Relaxed surfaces of Dy3Hg5In (P63/mcm)

Miller indices refer to the conventional cell with roughly a = 8.9 Å, c = 6.4 Å. A slab's termination, or an adsorbate's site, needn't be the most stable one. Unless it was free, the lattice is the bulk crystal's, which may come from another functional.

A (10-10) slab with H added as an adsorbate (6 Dy, 1 H, 10 Hg and 2 In atoms), relaxed in RPBE with the first 12 atoms held:
19
Lattice="6.4287 0 0 0 9.1068 0 0 0 20.7221" pbc="T T F"
Hg 1.607 2.884 6.096
Hg 4.822 6.223 6.096
Hg 0 0 6.63
Hg 3.214 0 6.63
Dy 4.822 3.207 6.578
Dy 1.607 5.899 6.578
Dy 1.607 1.446 9.111
Hg 4.822 1.579 9.111
In 0 4.553 9.111
In 3.214 4.553 9.111
Hg 1.607 7.528 9.111
Dy 4.822 7.661 9.111
Hg 0.003 0.001 11.613
Hg 3.217 9.106 11.586
Dy 4.395 3.195 11.736
Dy 2.03 5.913 11.735
Hg 1.103 2.956 11.983
Hg 5.323 6.152 11.982
H 3.218 4.559 12.892

A (10-10) slab with H added as an adsorbate (6 Dy, 1 H, 10 Hg and 2 In atoms), relaxed in RPBE with the first 12 atoms held:
19
Lattice="6.4287 0 0 0 9.1068 0 0 0 20.7221" pbc="T T F"
Hg 1.607 2.884 6.096
Hg 4.822 6.223 6.096
Hg 0 0 6.63
Hg 3.214 0 6.63
Dy 4.822 3.207 6.578
Dy 1.607 5.899 6.578
Dy 1.607 1.446 9.111
Hg 4.822 1.579 9.111
In 0 4.553 9.111
In 3.214 4.553 9.111
Hg 1.607 7.528 9.111
Dy 4.822 7.661 9.111
Dy 4.822 3.149 11.609
Hg 3.237 9.073 11.614
Hg 6.407 9.073 11.614
Dy 1.607 5.986 11.748
Hg 1.607 2.864 11.758
Hg 4.822 6.173 12.086
H 1.607 4.289 13.115

A (10-10) slab with H added as an adsorbate (6 Dy, 1 H, 10 Hg and 2 In atoms), relaxed in RPBE with the first 12 atoms held:
19
Lattice="6.4287 0 0 0 9.1068 0 0 0 20.7221" pbc="T T F"
Hg 1.607 2.884 6.096
Hg 4.822 6.223 6.096
Hg 0 0 6.63
Hg 3.214 0 6.63
Dy 4.822 3.207 6.578
Dy 1.607 5.899 6.578
Dy 1.607 1.446 9.111
Hg 4.822 1.579 9.111
In 0 4.553 9.111
In 3.214 4.553 9.111
Hg 1.607 7.528 9.111
Dy 4.822 7.661 9.111
Hg 6.383 0.021 11.567
Hg 3.199 0.151 11.589
Dy 4.942 3.205 11.631
Dy 1.258 6.022 11.748
Hg 1.668 3.001 12.052
Hg 4.658 6.182 12.466
H 2.837 6.45 13.143

A (10-10) slab with OH added as an adsorbate (6 Dy, 1 H, 10 Hg, 2 In and 1 O atoms), relaxed in RPBE with the first 12 atoms held:
20
Lattice="6.4287 0 0 0 9.1068 0 0 0 20.7221" pbc="T T F"
Hg 1.607 2.884 6.096
Hg 4.822 6.223 6.096
Hg 0 0 6.63
Hg 3.214 0 6.63
Dy 4.822 3.207 6.578
Dy 1.607 5.899 6.578
Dy 1.607 1.446 9.111
Hg 4.822 1.579 9.111
In 0 4.553 9.111
In 3.214 4.553 9.111
Hg 1.607 7.528 9.111
Dy 4.822 7.661 9.111
Hg 3.218 0.038 11.604
Hg 6.403 0.152 11.597
Hg 1.107 3.09 11.77
Dy 4.41 3.158 11.816
Hg 5.729 6.207 11.761
Dy 2.355 6 11.87
O 3.491 4.646 13.284
H 4.136 5.055 13.89

A (10-10) slab with OH added as an adsorbate (6 Dy, 1 H, 10 Hg, 2 In and 1 O atoms), relaxed in RPBE with the first 12 atoms held:
20
Lattice="6.4287 0 0 0 9.1068 0 0 0 20.7221" pbc="T T F"
Hg 1.607 2.884 6.096
Hg 4.822 6.223 6.096
Hg 0 0 6.63
Hg 3.214 0 6.63
Dy 4.822 3.207 6.578
Dy 1.607 5.899 6.578
Dy 1.607 1.446 9.111
Hg 4.822 1.579 9.111
In 0 4.553 9.111
In 3.214 4.553 9.111
Hg 1.607 7.528 9.111
Dy 4.822 7.661 9.111
Hg 3.237 0.066 11.555
Hg 6.405 0.066 11.554
Dy 4.822 3.191 11.626
Hg 1.607 2.921 12.029
Hg 4.814 6.214 11.994
Dy 1.599 6.019 12.064
O 1.596 6.543 14.003
H 1.553 6.843 14.917

A (10-10) slab (6 Dy, 10 Hg and 2 In atoms), relaxed in RPBE with the first 12 atoms held:
18
Lattice="6.4287 0 0 0 9.1068 0 0 0 20.7221" pbc="T T F"
Hg 1.607 2.884 6.096
Hg 4.822 6.223 6.096
Hg 0 0 6.63
Hg 3.214 0 6.63
Dy 4.822 3.207 6.578
Dy 1.607 5.899 6.578
Dy 1.607 1.446 9.111
Hg 4.822 1.579 9.111
In 0 4.553 9.111
In 3.214 4.553 9.111
Hg 1.607 7.528 9.111
Dy 4.822 7.661 9.111
Hg 0 0.002 11.602
Hg 3.214 0.002 11.6
Dy 4.818 3.229 11.641
Dy 1.612 5.882 11.642
Hg 1.604 2.873 12.139
Hg 4.825 6.238 12.141

A (10-10) slab with C added as an adsorbate (1 C, 6 Dy, 10 Hg and 2 In atoms), relaxed in RPBE with the first 12 atoms held:
19
Lattice="6.4287 0 0 0 9.1068 0 0 0 20.7221" pbc="T T F"
Hg 1.607 2.884 6.096
Hg 4.822 6.223 6.096
Hg 0 0 6.63
Hg 3.214 0 6.63
Dy 4.822 3.207 6.578
Dy 1.607 5.899 6.578
Dy 1.607 1.446 9.111
Hg 4.822 1.579 9.111
In 0 4.553 9.111
In 3.214 4.553 9.111
Hg 1.607 7.528 9.111
Dy 4.822 7.661 9.111
Hg 3.214 0 11.547
C 0 4.553 11.453
Hg 0 0 11.621
Dy 4.746 3.081 11.709
Dy 1.683 6.026 11.709
Hg 1.7 2.885 12.27
Hg 4.729 6.221 12.27

A (10-10) slab with C added as an adsorbate (1 C, 6 Dy, 10 Hg and 2 In atoms), relaxed in RPBE with the first 12 atoms held:
19
Lattice="6.4287 0 0 0 9.1068 0 0 0 20.7221" pbc="T T F"
Hg 1.607 2.884 6.096
Hg 4.822 6.223 6.096
Hg 0 0 6.63
Hg 3.214 0 6.63
Dy 4.822 3.207 6.578
Dy 1.607 5.899 6.578
Dy 1.607 1.446 9.111
Hg 4.822 1.579 9.111
In 0 4.553 9.111
In 3.214 4.553 9.111
Hg 1.607 7.528 9.111
Dy 4.822 7.661 9.111
C 1.607 3.423 10.48
Dy 4.822 2.956 11.711
Hg 3.24 8.974 11.701
Hg 6.403 8.974 11.701
Dy 1.607 5.227 11.842
Hg 4.822 5.994 11.905
Hg 1.607 2.334 13.048

A (10-10) slab with C added as an adsorbate (1 C, 6 Dy, 10 Hg and 2 In atoms), relaxed in RPBE with the first 12 atoms held:
19
Lattice="6.4287 0 0 0 9.1068 0 0 0 20.7221" pbc="T T F"
Hg 1.607 2.884 6.096
Hg 4.822 6.223 6.096
Hg 0 0 6.63
Hg 3.214 0 6.63
Dy 4.822 3.207 6.578
Dy 1.607 5.899 6.578
Dy 1.607 1.446 9.111
Hg 4.822 1.579 9.111
In 0 4.553 9.111
In 3.214 4.553 9.111
Hg 1.607 7.528 9.111
Dy 4.822 7.661 9.111
C 1.501 3.487 10.573
Hg 3.341 9.101 11.63
Dy 1.771 5.532 11.712
Hg 0.141 8.71 11.7
Dy 6.115 2.773 11.757
Hg 4.996 5.789 11.817
Hg 2.702 2.813 13.247
